Relaxed structures from a DFT study of an O vacancy holding one H in amorphous In-Ga-Zn oxide (In:Ga:Zn = 3:2:1)

They can include metastable forms and reference structures, such as a clean host or a free molecule. Learned potentials proposed many of the starting structures, and made any amorphous part.

A periodic cell (Ga24HIn36O101Zn12, charge +1), relaxed in HSE06:
174
Lattice="13.0706 0 0 0 13.0706 0 0 0 13.0706" pbc="T T T"
Ga 10.982 2.031 0.092
O 12.105 9.219 0.229
H 6.428 0.979 0.271
O 6.291 1.925 0.44
Ga 5.482 11.289 0.445
O 10.345 12.015 0.388
O 7.048 12.282 0.444
Zn 8.262 2.438 0.739
O 8.794 9.22 0.69
In 12.289 11.323 0.678
O 10.26 3.613 0.843
O 3.263 1.385 0.923
O 0.717 3.066 0.899
O 4.504 4.063 1.09
Ga 7.855 5.834 1.055
Zn 4.544 6.012 1.135
Zn 0.623 8.274 1.077
O 3.865 11.842 1.128
In 10.522 8.026 1.237
O 5.876 9.732 1.357
O 6.504 6.924 1.527
O 0.958 12.215 1.533
O 11.478 1.175 1.624
O 7.68 4.097 1.593
Ga 0.076 5.282 1.554
O 9.652 6.035 1.645
In 2.634 3.394 1.747
O 12.369 7.038 2.131
In 3.795 9.437 2.067
O 1.806 5.342 2.181
Ga 7.317 12.778 2.235
Ga 4.077 0.36 2.312
O 8.424 1.164 2.311
O 1.693 9.306 2.278
In 7.791 9.558 2.437
In 10.162 12.742 2.42
In 6.003 3.464 2.491
O 4.068 7.346 2.532
Ga 10.277 4.422 2.57
In 12.858 2.269 2.696
O 11.574 11.14 2.696
O 12.155 4.302 2.81
O 8.446 11.466 2.807
O 5.69 12.628 3.018
O 4.712 2.004 3.138
O 9.809 8.564 3.285
Ga 1.248 12.367 3.335
Zn 2.531 6.583 3.487
O 1.66 2.881 3.604
O 5.122 4.988 3.634
O 2.887 0.081 3.705
In 5.936 6.984 3.712
O 0.001 0.58 3.915
Ga 11.049 9.865 3.888
Ga 12.211 6.99 4.016
O 6.806 8.851 4.002
O 4.041 10.111 4.008
O 9.897 3.542 4.12
Ga 1.172 9.457 4.054
Zn 8.874 1.904 4.165
O 7.778 6.053 4.237
O 12.498 8.793 4.276
O 9.886 0.204 4.495
O 7.017 2.737 4.56
Ga 9.121 7.219 4.645
Zn 0.98 4.318 4.745
O 10.695 6.229 4.703
O 1.056 11.145 4.673
Ga 5.451 1.784 4.807
O 2.167 8.117 4.848
In 5.315 11.502 4.798
Zn 2.339 1.554 4.907
O 0.451 6.148 4.886
Ga 4.347 4.534 5.198
O 2.774 5.424 5.271
In 11.838 12.749 5.289
O 10.801 10.822 5.383
O 3.992 2.711 5.65
Zn 7.466 4.565 5.573
Zn 3.831 8.845 5.647
O 5.488 0.298 5.817
O 5.381 7.502 5.786
O 7.205 11.173 5.753
O 12.778 3.531 5.985
In 10.847 4.426 5.957
O 8.717 8.261 6.068
In 6.784 9.099 6.141
In 9.114 11.664 6.125
Ga 1.751 6.793 6.197
O 1.416 1.019 6.504
O 5.644 4.707 6.496
O 11.378 1.298 6.614
O 4.849 10.278 6.57
O 8.954 4.65 6.771
O 12.581 11.908 7.022
Ga 13.052 2.036 7.051
O 8.788 0.306 7.312
O 3.176 7.69 7.293
In 6.758 0.369 7.439
In 1.499 12.093 7.372
In 4.826 6.392 7.562
In 4.331 3.019 7.734
O 0.825 6.713 7.744
O 11.243 8.256 7.68
In 12.01 10.121 7.807
O 9.791 10.642 7.956
Ga 10.329 1.102 8.072
O 11.293 4.975 8.094
In 9.237 8.558 8.074
O 7.183 9.084 8.227
Ga 4.71 11 8.231
O 3.386 12.256 8.217
O 6.086 2.125 8.283
O 3.63 4.85 8.312
O 1.121 9.969 8.289
Zn 12.094 6.708 8.372
O 6.12 12.063 8.784
O 12.776 2.013 8.87
In 9.23 4.964 8.857
In 1.898 8.021 8.947
O 9.857 2.588 9.039
O 2.994 2.372 9.143
O 5.592 6.883 9.401
O 1.031 12.654 9.368
O 7.401 4.494 9.635
O 9.02 7.084 9.553
Ga 6.178 8.604 9.648
O 4.648 9.689 9.561
O 10.644 0.119 9.699
In 11.822 3.598 9.699
Zn 9.845 11.316 9.766
Ga 6.721 2.805 9.926
In 2.926 0.482 9.952
O 11.958 10.424 9.969
In 2.784 4.291 10.104
O 12.68 7.461 10.22
In 0.973 10.779 10.353
In 12.644 0.491 10.512
O 2.455 6.426 10.477
In 8.892 1.309 10.551
O 0.619 4.167 10.651
O 10.385 4.651 10.665
O 2.27 9.067 10.758
In 6.281 12.627 10.77
O 5.352 3.685 10.928
O 8.325 12.21 10.901
In 6.216 5.64 10.978
O 9.501 9.616 11.023
O 4.697 0.811 11.155
In 11.491 8.837 11.217
Ga 3.85 10.164 11.243
Ga 8.703 7.752 11.278
O 6.93 8.352 11.337
O 2.794 11.682 11.273
In 0.521 6.12 11.463
O 1.551 1.167 11.56
O 12.138 2.188 11.74
O 5.503 10.969 11.728
Ga 3.069 7.513 11.94
O 0.115 11.955 11.982
Ga 0.95 2.857 12.102
O 2.715 3.622 12.102
O 8.002 5.965 12.258
O 4.74 6.578 12.32
O 10.295 7.361 12.264
O 9.353 1.599 12.489
In 4.487 2.511 12.452
In 10.314 5.249 12.55
In 8.803 11.008 12.59
O 3.9 9.03 12.793
O 12.383 5.383 12.974
O 1.583 7.142 12.962
Zn 5.881 8.227 13.026
In 2.141 12.777 12.993

A periodic cell (Ga24HIn36O101Zn12, charge +1), relaxed in r2SCAN:
174
Lattice="13.0706 0 0 0 13.0706 0 0 0 13.0706" pbc="T T T"
Ga 10.856 1.899 0.021
Zn 5.859 8.227 0.007
O 6.997 12.31 0.104
O 12.062 9.193 0.238
Ga 5.456 11.271 0.326
O 10.388 12.059 0.285
Zn 8.197 2.451 0.668
O 8.744 9.061 0.737
In 12.264 11.294 0.705
O 10.208 3.511 0.803
O 6.283 1.803 0.877
O 0.565 3.117 0.899
O 3.215 1.338 0.99
O 4.544 4.063 1.092
Zn 0.554 8.254 1.073
O 3.845 11.758 1.123
Ga 7.827 5.82 1.16
Zn 4.498 6 1.171
In 10.508 7.96 1.26
O 5.905 9.761 1.31
Ga 13.062 5.168 1.482
O 6.429 6.881 1.525
O 11.483 1.101 1.571
In 2.581 3.434 1.612
O 9.652 5.992 1.643
O 0.966 12.046 1.605
O 7.767 4.086 1.728
Ga 7.152 0.072 1.789
O 1.766 5.386 1.97
O 12.334 7.007 2.101
In 3.822 9.497 2.069
O 8.302 11.583 2.229
Ga 4.1 0.356 2.343
O 8.541 1.212 2.253
O 1.72 8.997 2.418
In 10.076 12.716 2.375
In 6.003 3.355 2.49
Ga 10.151 4.313 2.534
O 4.028 7.363 2.528
In 7.773 9.637 2.506
In 12.782 2.279 2.697
O 11.483 11.104 2.731
O 12.048 4.303 2.802
O 5.743 12.638 2.885
Zn 2.255 6.868 3.158
O 4.656 1.964 3.256
O 9.809 8.561 3.347
Ga 1.254 12.342 3.378
O 1.628 2.934 3.53
O 2.897 0.023 3.738
O 5.062 4.93 3.651
In 5.892 6.904 3.719
O 0.065 0.621 3.978
Ga 12.272 6.91 3.982
O 6.779 8.75 3.96
Ga 11.072 9.825 3.976
O 4.091 10.174 4.011
O 9.872 3.475 4.145
O 7.845 6.026 4.127
Zn 8.839 1.827 4.169
Ga 1.173 9.421 4.166
O 12.513 8.725 4.339
O 9.837 0.113 4.497
O 0.784 6.204 4.537
O 7.053 2.711 4.557
Ga 9.177 7.172 4.643
Zn 2.358 1.602 4.748
O 1.016 11.125 4.712
In 5.488 11.517 4.716
Zn 1.116 4.316 4.81
O 10.795 6.216 4.793
Ga 5.514 1.728 4.869
O 2.267 8.213 5.015
Ga 4.399 4.475 5.277
In 11.813 12.759 5.274
Zn 7.523 4.556 5.446
O 7.42 10.945 5.357
O 10.862 10.79 5.499
O 4.007 2.643 5.62
Zn 3.919 8.938 5.689
O 2.765 5.124 5.779
O 5.358 7.505 5.783
O 5.74 0.237 5.853
O 12.81 3.618 5.996
In 10.835 4.353 5.952
O 8.729 8.124 6.119
In 6.833 9.031 6.099
Ga 1.896 6.765 6.176
In 9.092 11.7 6.17
O 5.809 4.777 6.423
O 11.397 1.346 6.586
O 1.68 1.357 6.633
O 4.995 10.353 6.574
O 8.953 4.703 6.729
O 12.704 12.031 7.009
Ga 13.054 2.102 7.064
O 8.779 0.375 7.289
O 3.245 7.58 7.4
In 1.615 12.045 7.421
In 4.873 6.298 7.543
In 3.438 2.472 7.586
O 0.781 6.744 7.603
In 6.781 0.601 7.664
O 11.26 8.309 7.704
In 12.009 10.205 7.724
O 9.789 10.685 7.984
Ga 10.36 1.053 8.109
In 9.255 8.59 8.1
O 5.5 2.095 8.193
O 11.266 5.004 8.225
O 7.206 9.107 8.223
Ga 4.876 11.095 8.247
O 3.516 12.375 8.206
Zn 12.09 6.726 8.316
O 1.142 9.984 8.256
O 4.13 4.456 8.517
In 9.172 5.045 8.785
O 12.763 2.05 8.867
O 9.821 2.635 8.853
In 1.851 7.985 8.919
O 6.257 12.133 8.911
Ga 5.7 3.591 9.199
O 2.702 2.36 9.436
O 5.652 6.82 9.387
O 1.112 12.624 9.388
O 4.66 9.677 9.467
O 10.854 0.016 9.555
O 7.322 4.364 9.629
O 9.005 7.062 9.573
Ga 6.17 8.577 9.61
In 11.738 3.563 9.783
Zn 10.005 11.334 9.815
O 11.956 10.389 9.945
In 2.962 0.417 10.127
O 12.737 7.463 10.163
In 8.43 2.36 10.429
In 2.94 4.282 10.355
In 0.973 10.734 10.373
In 12.676 0.471 10.489
O 2.478 6.367 10.465
O 0.59 4.132 10.709
O 9.988 4.286 10.74
O 2.316 9.035 10.703
In 6.471 12.835 10.94
O 5.114 3.889 10.999
O 8.593 12.197 11.026
In 6.228 5.752 11.123
O 9.477 9.582 11.064
In 11.497 8.799 11.208
Ga 3.909 10.163 11.167
O 4.704 0.845 11.274
Ga 8.706 7.792 11.302
O 6.88 8.226 11.334
O 2.804 11.642 11.298
H 9.005 13.002 11.426
In 0.514 6.097 11.45
O 5.534 10.995 11.592
O 1.466 1.098 11.66
O 12.059 2.163 11.705
Ga 3.048 7.566 11.923
O 0.151 11.863 12.015
Ga 0.877 2.813 12.125
O 10.294 7.301 12.221
O 9.207 1.586 12.295
O 2.67 3.516 12.317
O 7.986 5.893 12.338
O 4.672 6.611 12.363
In 10.212 5.192 12.542
In 4.633 2.444 12.623
O 3.902 9.082 12.769
In 8.79 10.909 12.781
O 12.28 5.401 12.911
O 1.527 7.228 12.89
In 2.121 12.702 13.062

A periodic cell (Ga24HIn36O101Zn12, charge +1), relaxed in HSE06:
174
Lattice="13.0706 0 0 0 13.0706 0 0 0 13.0706" pbc="T T T"
Ga 10.834 1.935 0.01
O 12.056 9.195 0.235
O 7.05 12.246 0.175
Ga 5.463 11.278 0.338
O 10.338 12.026 0.318
Zn 8.143 2.417 0.651
In 12.238 11.302 0.685
O 10.206 3.543 0.792
O 8.757 9.101 0.757
O 6.24 1.792 0.863
O 0.575 3.105 0.892
O 3.203 1.337 0.99
O 4.508 4.061 1.102
Ga 7.825 5.808 1.122
Zn 0.552 8.253 1.064
O 3.853 11.764 1.126
Zn 4.518 6 1.173
In 10.499 7.967 1.265
O 5.897 9.756 1.314
Ga 13.062 5.184 1.493
O 6.44 6.874 1.515
O 11.448 1.12 1.555
In 2.564 3.433 1.616
O 9.637 5.995 1.633
O 0.947 12.052 1.571
O 7.717 4.079 1.666
Ga 7.171 0.011 1.856
O 1.761 5.384 1.97
O 12.324 7.013 2.105
In 3.843 9.485 2.084
O 8.526 1.208 2.24
Ga 4.095 0.368 2.344
O 1.745 8.969 2.414
O 8.29 11.606 2.445
In 10.074 12.718 2.389
In 5.981 3.354 2.473
Ga 10.165 4.328 2.522
O 4.051 7.364 2.541
In 7.762 9.658 2.494
In 12.777 2.27 2.67
O 11.487 11.115 2.707
O 12.053 4.29 2.786
O 5.722 12.652 2.916
Zn 2.265 6.866 3.152
O 4.649 1.974 3.258
O 9.836 8.562 3.336
Ga 1.237 12.351 3.345
O 1.603 2.939 3.524
O 2.867 0.046 3.713
O 5.084 4.938 3.653
In 5.922 6.904 3.72
O 0.037 0.614 3.947
Ga 12.267 6.934 3.986
O 6.86 8.72 3.965
Ga 11.079 9.845 3.955
O 4.151 10.165 4.005
Zn 8.845 1.855 4.146
O 9.862 3.513 4.133
O 7.854 6.025 4.143
Ga 1.179 9.411 4.152
O 12.514 8.742 4.326
O 9.861 0.154 4.501
O 7.048 2.716 4.548
O 0.776 6.222 4.536
Ga 9.171 7.198 4.625
Zn 2.351 1.614 4.746
O 1.035 11.117 4.651
In 5.497 11.528 4.74
Zn 1.082 4.325 4.807
O 10.791 6.238 4.794
Ga 5.513 1.744 4.864
O 2.266 8.224 5.032
Ga 4.395 4.489 5.267
In 11.822 12.764 5.278
O 7.393 10.961 5.443
Zn 7.524 4.559 5.458
O 10.843 10.822 5.458
O 4.014 2.66 5.622
Zn 3.937 8.935 5.67
O 2.757 5.132 5.756
O 5.377 7.517 5.783
O 5.731 0.255 5.85
In 10.818 4.393 5.948
O 12.768 3.619 5.991
O 8.733 8.126 6.117
In 6.842 9.03 6.104
Ga 1.904 6.768 6.179
In 9.101 11.711 6.158
O 5.795 4.799 6.417
O 11.424 1.297 6.63
O 1.68 1.415 6.636
O 4.976 10.358 6.582
O 8.949 4.664 6.759
O 12.746 11.953 6.958
Ga 13.05 2.123 7.075
O 8.772 0.361 7.305
O 3.261 7.554 7.412
In 4.893 6.301 7.55
In 1.612 12.01 7.469
In 3.446 2.486 7.58
O 0.795 6.774 7.61
In 6.773 0.59 7.65
O 11.264 8.303 7.713
In 12.021 10.183 7.75
O 9.809 10.671 7.963
Ga 10.353 1.046 8.128
In 9.262 8.58 8.082
O 5.509 2.097 8.175
O 11.267 4.995 8.204
O 7.215 9.094 8.22
O 3.494 12.352 8.232
Zn 12.102 6.718 8.327
O 1.15 9.976 8.29
Ga 4.869 11.087 8.253
O 4.142 4.454 8.528
In 9.183 5.021 8.808
O 12.762 2.066 8.879
O 9.811 2.607 8.915
In 1.877 7.986 8.919
O 6.234 12.145 8.903
Ga 5.7 3.574 9.207
O 2.723 2.357 9.427
O 5.687 6.812 9.388
O 1.095 12.621 9.405
O 4.683 9.683 9.492
O 7.335 4.314 9.65
O 9.001 7.055 9.55
Ga 6.189 8.575 9.612
O 10.868 13.066 9.552
In 11.75 3.577 9.784
Zn 10.014 11.317 9.794
O 11.968 10.352 9.953
In 2.941 0.422 10.135
O 12.715 7.431 10.192
In 8.36 2.257 10.391
In 2.943 4.272 10.355
In 0.965 10.731 10.393
In 12.665 0.475 10.499
O 2.487 6.358 10.467
O 0.598 4.134 10.72
O 10.07 4.374 10.72
O 2.321 9.033 10.697
In 6.453 12.858 10.916
O 5.115 3.881 11.002
O 8.577 12.181 11.013
In 6.217 5.728 11.117
O 9.49 9.562 11.052
In 11.495 8.777 11.216
Ga 3.913 10.177 11.175
O 4.681 0.848 11.27
Ga 8.702 7.76 11.277
O 6.9 8.271 11.331
O 2.783 11.638 11.311
H 8.993 12.973 11.417
In 0.535 6.091 11.458
O 5.52 11.052 11.603
O 1.46 1.088 11.665
O 12.06 2.159 11.71
Ga 3.058 7.569 11.915
O 0.112 11.868 11.999
Ga 0.88 2.806 12.122
O 10.275 7.31 12.241
O 9.193 1.634 12.269
O 2.675 3.499 12.3
O 7.974 5.914 12.302
O 4.684 6.61 12.355
In 10.244 5.207 12.539
In 4.612 2.434 12.629
O 3.924 9.081 12.749
In 8.796 10.873 12.716
O 12.3 5.418 12.921
O 1.54 7.236 12.88
Zn 5.867 8.223 13.066
In 2.127 12.707 13.067

A periodic cell (Ga24HIn36O101Zn12, charge +1), relaxed in r2SCAN:
174
Lattice="13.0706 0 0 0 13.0706 0 0 0 13.0706" pbc="T T T"
O 6.966 12.312 0.133
In 2.113 12.714 0.12
Ga 10.957 2.074 0.161
O 12.078 9.248 0.209
O 10.334 12.131 0.268
Ga 5.442 11.283 0.425
O 8.731 9.219 0.715
In 12.206 11.342 0.67
Zn 8.182 2.563 0.774
O 0.566 3.107 0.915
O 10.254 3.659 0.873
O 3.213 1.353 1.015
O 6.285 1.84 0.972
O 4.53 4.094 1.142
Ga 7.808 5.887 1.116
Zn 0.57 8.314 1.076
Zn 4.492 6.032 1.164
In 10.479 8.077 1.235
O 3.832 11.759 1.21
O 5.875 9.75 1.383
Ga 0.006 5.265 1.477
O 6.391 6.905 1.521
O 11.501 1.16 1.649
In 2.581 3.441 1.648
O 9.618 6.099 1.647
O 0.892 12.064 1.64
O 7.7 4.174 1.711
Ga 7.129 0.136 1.815
O 1.781 5.403 1.972
O 12.332 7.066 2.067
In 3.802 9.471 2.099
O 8.537 1.266 2.287
O 8.251 11.672 2.326
Ga 4.087 0.392 2.386
O 1.709 9.095 2.428
In 10.044 12.764 2.37
In 7.753 9.72 2.52
In 5.984 3.428 2.571
Ga 10.19 4.487 2.607
O 4.019 7.342 2.579
O 11.472 11.166 2.708
In 12.76 2.362 2.784
O 12.095 4.406 2.82
O 5.723 12.706 2.94
Zn 2.271 6.823 3.24
O 4.589 2.02 3.296
O 9.859 8.624 3.286
Ga 1.195 12.371 3.418
O 1.619 2.967 3.556
O 2.854 0.033 3.748
In 5.885 6.835 3.747
O 5.008 4.885 3.799
Ga 11.091 9.867 3.937
O 0.026 0.651 4.014
Ga 12.209 6.943 3.957
O 7.221 8.437 3.958
O 4.256 10.085 4.03
O 9.958 3.463 4.114
O 7.821 5.875 4.148
Zn 8.851 1.871 4.174
Ga 1.162 9.44 4.189
O 12.508 8.754 4.33
O 9.799 0.116 4.506
O 0.735 6.267 4.54
Ga 8.985 7.272 4.504
O 7.055 2.736 4.562
O 10.672 6.229 4.649
Zn 2.368 1.64 4.753
Zn 1.13 4.383 4.812
O 1.015 11.152 4.784
In 5.461 11.564 4.785
Ga 5.521 1.747 4.855
O 2.273 8.248 5.019
O 7.423 10.855 5.224
In 11.745 12.814 5.292
Ga 4.376 4.413 5.462
O 10.881 10.793 5.48
Zn 7.512 4.553 5.552
O 2.753 5.195 5.713
O 5.91 0.282 5.827
O 4.028 2.558 5.754
O 5.378 7.52 5.776
Zn 3.926 8.954 5.751
In 10.804 4.415 5.914
O 12.808 3.726 5.986
O 8.72 8.043 6.139
In 6.847 9.014 6.119
In 9.067 11.61 6.12
Ga 1.885 6.8 6.184
O 11.36 1.503 6.493
O 5.817 4.772 6.548
O 1.551 1.337 6.575
O 5.047 10.356 6.612
O 8.955 4.465 6.816
Ga 13.035 2.201 7.008
O 12.534 12.122 7.105
O 8.933 0.27 7.285
In 1.5 12.046 7.272
O 3.507 12.557 7.294
O 3.239 7.629 7.385
In 6.984 0.688 7.585
In 3.546 1.654 7.577
In 4.888 6.361 7.609
O 0.78 6.741 7.621
O 11.271 8.264 7.674
In 11.964 10.183 7.686
O 9.754 10.605 7.94
Ga 10.469 1.126 8.05
In 9.257 8.476 8.094
O 11.256 4.934 8.203
O 7.228 9.067 8.237
O 1.12 10.026 8.186
Ga 4.744 11.314 8.182
O 5.627 2.02 8.291
Zn 12.072 6.681 8.322
O 4.132 4.574 8.563
O 6.326 12.182 8.73
O 12.525 1.999 8.804
In 9.139 4.862 8.89
In 1.844 7.998 8.911
O 9.474 2.372 9.022
Ga 5.673 3.663 9.082
O 1.234 12.649 9.35
O 2.821 2.258 9.376
O 7.163 4.644 9.461
O 5.471 7.001 9.477
O 4.631 9.844 9.452
O 10.812 0.022 9.626
O 9.059 7.026 9.614
Ga 6.115 8.711 9.617
H 4.083 12.239 9.561
In 11.868 3.656 9.828
Zn 9.852 11.253 9.752
O 11.952 10.388 9.892
O 12.709 7.449 10.158
In 2.988 4.237 10.292
In 0.953 10.76 10.337
In 3.002 0.431 10.36
In 12.75 0.456 10.5
O 2.466 6.366 10.475
In 9.32 1.147 10.666
O 0.676 4.104 10.703
O 10.177 4.378 10.723
O 2.273 9.056 10.678
O 8.373 12.334 10.817
In 6.267 12.556 10.815
O 5.164 3.848 10.984
In 6.204 5.773 11.048
O 9.464 9.679 11.044
In 11.491 8.831 11.185
Ga 3.829 10.159 11.188
Ga 8.677 7.818 11.283
O 6.884 8.334 11.331
O 4.835 0.842 11.423
In 0.539 6.114 11.444
O 2.694 11.594 11.504
O 1.461 1.097 11.722
O 12.038 2.152 11.706
O 5.481 10.868 11.708
Ga 3.058 7.529 11.927
O 0.041 11.911 11.952
Ga 0.929 2.834 12.167
O 10.278 7.388 12.229
O 2.717 3.505 12.291
O 7.991 5.962 12.297
O 4.684 6.595 12.359
In 10.215 5.272 12.533
O 9.269 1.681 12.56
In 4.711 2.517 12.664
In 8.732 11.046 12.672
O 3.87 9.042 12.785
O 12.31 5.389 12.883
O 1.523 7.248 12.902
Zn 5.85 8.26 13.056

A periodic cell (Ga24HIn36O101Zn12, charge +1), relaxed in HSE06:
174
Lattice="13.0706 0 0 0 13.0706 0 0 0 13.0706" pbc="T T T"
In 2.151 12.73 0.136
Ga 10.947 2.087 0.151
O 12.071 9.249 0.204
O 6.996 12.259 0.199
O 10.298 12.122 0.291
Ga 5.44 11.279 0.433
In 12.185 11.353 0.638
O 8.75 9.251 0.719
Zn 8.145 2.523 0.762
O 10.251 3.677 0.849
O 0.591 3.092 0.909
O 3.218 1.362 1.022
O 6.261 1.82 0.979
Ga 7.81 5.871 1.091
Zn 0.569 8.313 1.062
O 4.508 4.085 1.152
Zn 4.525 6.025 1.166
In 10.471 8.075 1.232
O 3.847 11.774 1.22
O 5.863 9.737 1.378
Ga 13.069 5.277 1.481
O 6.409 6.9 1.518
O 11.475 1.179 1.645
O 9.611 6.095 1.635
O 0.878 12.074 1.593
In 2.574 3.444 1.662
O 7.666 4.161 1.668
Ga 7.137 0.093 1.867
O 1.771 5.398 1.971
O 12.325 7.065 2.066
In 3.826 9.444 2.122
O 8.531 1.25 2.282
Ga 4.091 0.407 2.397
O 1.74 9.056 2.418
In 10.041 12.755 2.38
In 7.747 9.716 2.491
O 8.243 11.67 2.468
In 5.974 3.424 2.564
Ga 10.197 4.481 2.58
O 4.043 7.332 2.591
O 11.471 11.165 2.671
In 12.77 2.35 2.754
O 12.092 4.384 2.8
O 5.711 12.718 2.976
Zn 2.28 6.816 3.232
O 4.585 2.034 3.301
O 9.877 8.615 3.277
Ga 1.183 12.371 3.376
O 1.6 2.973 3.558
O 2.826 0.055 3.72
O 5.034 4.893 3.799
In 5.913 6.843 3.755
Ga 11.101 9.877 3.908
O 0.016 0.645 3.987
Ga 12.212 6.961 3.956
O 7.223 8.467 3.952
O 4.275 10.089 4.027
O 9.933 3.507 4.109
Zn 8.862 1.887 4.157
O 7.828 5.9 4.164
Ga 1.173 9.431 4.168
O 12.515 8.765 4.303
O 9.836 0.144 4.504
O 0.729 6.273 4.542
Ga 8.998 7.289 4.506
O 7.049 2.731 4.562
O 10.687 6.254 4.669
O 1.014 11.142 4.711
Zn 2.34 1.636 4.756
Zn 1.093 4.383 4.825
In 5.473 11.556 4.795
Ga 5.513 1.757 4.856
O 2.271 8.249 5.03
O 7.401 10.878 5.32
In 11.769 12.807 5.286
Ga 4.368 4.42 5.447
O 10.873 10.812 5.437
Zn 7.511 4.557 5.556
O 2.742 5.191 5.704
Zn 3.939 8.941 5.735
O 5.861 0.285 5.828
O 4.023 2.566 5.757
O 5.401 7.529 5.781
In 10.792 4.451 5.904
O 12.766 3.711 5.995
O 8.718 8.059 6.135
In 6.85 9.018 6.13
In 9.089 11.614 6.105
Ga 1.893 6.798 6.187
O 11.379 1.44 6.542
O 5.8 4.791 6.533
O 1.546 1.357 6.589
O 5.018 10.358 6.614
O 8.964 4.483 6.824
Ga 13.022 2.201 7.035
O 12.573 12.056 7.059
O 8.891 0.264 7.264
In 1.506 12.053 7.329
O 3.261 7.601 7.387
O 3.491 12.568 7.352
In 6.946 0.655 7.565
In 3.548 1.665 7.574
In 4.909 6.353 7.622
O 0.796 6.784 7.63
O 11.274 8.264 7.657
In 11.99 10.159 7.694
O 9.781 10.607 7.921
Ga 10.405 1.112 8.043
In 9.267 8.485 8.074
O 11.259 4.946 8.214
O 7.24 9.074 8.237
O 1.143 10.033 8.207
Ga 4.73 11.296 8.186
O 5.636 2.02 8.278
Zn 12.087 6.694 8.338
O 4.162 4.579 8.599
O 6.288 12.188 8.736
O 12.559 2.028 8.837
In 9.146 4.868 8.893
In 1.886 8.017 8.901
O 9.444 2.351 9.03
Ga 5.687 3.639 9.106
O 2.85 2.251 9.378
O 1.214 12.652 9.373
O 7.176 4.626 9.466
O 5.521 6.997 9.473
O 4.639 9.839 9.469
O 10.797 0.027 9.62
O 9.065 7.042 9.596
Ga 6.132 8.716 9.618
H 4.066 12.216 9.615
Zn 9.881 11.242 9.739
In 11.885 3.678 9.827
O 11.96 10.343 9.878
O 12.675 7.419 10.193
In 2.999 4.23 10.297
In 2.99 0.429 10.366
In 0.936 10.763 10.351
In 12.736 0.472 10.503
O 2.477 6.363 10.477
In 9.302 1.132 10.662
O 0.682 4.111 10.718
O 10.195 4.39 10.713
O 2.263 9.06 10.668
O 8.334 12.348 10.819
In 6.236 12.559 10.801
O 5.19 3.831 11.001
In 6.205 5.749 11.041
O 9.481 9.69 11.042
In 11.488 8.818 11.194
Ga 3.815 10.168 11.193
Ga 8.675 7.813 11.263
O 6.907 8.383 11.328
O 4.828 0.845 11.426
In 0.556 6.115 11.447
O 2.657 11.583 11.53
O 1.462 1.079 11.735
O 12.049 2.154 11.714
O 5.455 10.903 11.717
Ga 3.071 7.521 11.922
O 13.031 11.909 11.902
Ga 0.941 2.822 12.164
O 10.258 7.392 12.235
O 2.732 3.484 12.267
O 7.981 5.972 12.274
O 4.701 6.587 12.352
O 9.271 1.71 12.533
In 10.233 5.28 12.518
In 8.733 11.04 12.635
In 4.705 2.507 12.675
O 3.884 9.031 12.758
O 12.319 5.402 12.885
O 1.535 7.247 12.892
Zn 5.854 8.253 13.037
